Relaxed structures: K0.5Ag0.5TaO3/AgTaO3 on AgTaO3(001)

Each layer is strained to the substrate's lattice, and an alloy is one ordered cell. In a superlattice, the layers' middles were held while the interfaces relaxed.

Bulk K0.5Ag0.5TaO3, strained in its (001) plane, started from a⁻a⁻c⁻ tilts (K0.5Ag0.5TaO3), relaxed in r2SCAN:
{"group": "P2/c", "cell": {"a": 5.554, "b": 5.554, "c": 7.987, "beta": 90.01}, "sites": [["Ag", "2f", 0.5, 0, 0.75], ["K", "2e", 0, 0.5, 0.75], ["O", "2e", 0, 0.0002, 0.25], ["O", "2f", 0.5, 0.4997, 0.25], ["O", "4g", 0.2339, 0.2661, 0.9999], ["O", "4g", 0.2657, 0.2343, 0.5002], ["Ta", "2a", 0, 0, 0], ["Ta", "2b", 0.5, 0.5, 0]]}

Bulk AgTaO3, strained in its (001) plane, started from a⁻a⁻c⁺ tilts (AgTaO3), relaxed in r2SCAN:
{"group": "Pnma", "cell": {"a": 5.554, "b": 7.859, "c": 5.554}, "sites": [["Ag", "4c", 0.0075, 0.75, 0.4997], ["O", "4c", 0.008, 0.25, 0.0548], ["O", "8d", 0.2201, 0.0276, 0.7198], ["Ta", "4a", 0, 0, 0]]}

A superlattice of the two layers (17 Ag, 7 K, 72 O and 24 Ta atoms), relaxed in r2SCAN:
120
Lattice="5.554 0 0 0 5.554 0 0 0.3605 47.524" pbc="T T T"
Ta 2.78 2.827 -0.004
O 3.996 1.222 0.103
O 4.312 4.023 0.163
O 0.255 0.092 1.963
Ag 2.776 0.064 1.958
O 2.525 2.716 1.967
Ag 0.009 2.844 1.95
O 3.976 4.419 3.699
O 4.36 1.646 3.762
Ta 0.02 0.108 3.934
Ta 2.792 2.88 3.925
O 1.197 4.04 4.091
O 1.577 1.266 4.16
Ag 2.792 0.104 5.9
O 5.252 0.072 5.896
O 3.07 2.889 5.895
Ag 5.55 2.885 5.894
O 1.219 1.688 7.643
O 1.558 4.465 7.643
Ta 0 0.131 7.86
Ta 2.777 2.908 7.86
O 3.996 1.351 8.076
O 4.335 4.128 8.076
O 0.306 0.164 9.825
Ag 2.77 0.164 9.825
Ag 0.007 2.941 9.825
O 2.471 2.941 9.825
O 4.335 1.754 11.573
O 3.996 4.531 11.573
Ta 0 0.197 11.789
Ta 2.777 2.974 11.789
O 1.558 1.417 12.006
O 1.219 4.194 12.006
Ag 2.784 0.229 13.754
O 5.248 0.229 13.754
O 3.083 3.006 13.754
Ag 5.547 3.006 13.754
O 1.201 1.837 15.518
O 1.578 4.616 15.509
Ta 5.552 0.221 15.715
Ta 2.769 3.003 15.715
O 3.98 1.466 15.928
O 4.358 4.238 15.918
O 0.266 0.3 17.679
Ag 2.766 0.28 17.681
Ag 5.548 3.04 17.701
O 2.512 3.108 17.675
O 4.289 1.864 19.532
O 3.98 4.675 19.48
Ta 0 0.298 19.645
Ta 2.763 3.086 19.645
O 1.497 1.602 19.762
O 1.215 4.343 19.838
K 2.771 0.323 21.643
O 5.427 0.335 21.634
O 2.956 3.142 21.63
Ag 5.542 3.091 21.652
O 1.313 1.812 23.488
Ta 5.552 0.336 23.62
Ta 2.779 3.106 23.622
O 1.457 4.586 23.571
O 4.084 1.66 23.681
O 4.231 4.447 23.753
K 2.784 0.331 25.611
O 0.092 0.446 25.612
Ag 0.005 3.113 25.613
O 2.638 3.074 25.611
O 4.254 4.428 27.456
Ta 5.553 0.35 27.6
O 4.074 1.651 27.585
Ta 2.774 3.13 27.602
O 1.481 4.611 27.618
O 1.3 1.829 27.745
O 5.472 0.242 29.591
K 2.765 0.371 29.591
Ag 5.544 3.142 29.591
O 2.902 3.206 29.59
O 1.301 1.837 31.434
Ta 0 0.36 31.579
O 4.075 1.658 31.58
Ta 2.777 3.137 31.579
O 1.479 4.617 31.579
O 4.253 4.438 31.725
K 2.79 0.348 33.572
O 0.077 0.479 33.572
Ag 0.009 3.128 33.572
O 2.657 3.062 33.572
O 4.253 4.438 35.42
Ta 0 0.36 35.566
O 4.075 1.658 35.565
Ta 2.777 3.137 35.566
O 1.479 4.617 35.566
O 1.301 1.837 35.711
K 2.764 0.373 37.559
Ag 5.545 3.147 37.559
O 2.897 3.213 37.559
O 5.477 5.796 37.559
O 1.303 1.838 39.402
O 1.482 4.618 39.546
Ta 0.004 0.362 39.552
O 4.077 1.66 39.558
Ta 2.779 3.139 39.551
O 4.254 4.44 39.699
K 2.793 0.349 41.544
O 0.095 0.476 41.544
Ag 0.017 3.131 41.54
O 2.648 3.066 41.545
O 4.265 4.438 43.368
Ta 0.004 0.374 43.537
O 4.085 1.658 43.514
Ta 2.788 3.149 43.535
O 1.487 4.613 43.563
O 1.318 1.831 43.692
K 2.77 0.401 45.521
Ag 0 3.183 45.506
O 2.965 3.203 45.53
O 5.445 5.796 45.529
O 1.224 1.919 47.275
Ta 0.012 0.416 47.517
O 1.534 4.675 47.465
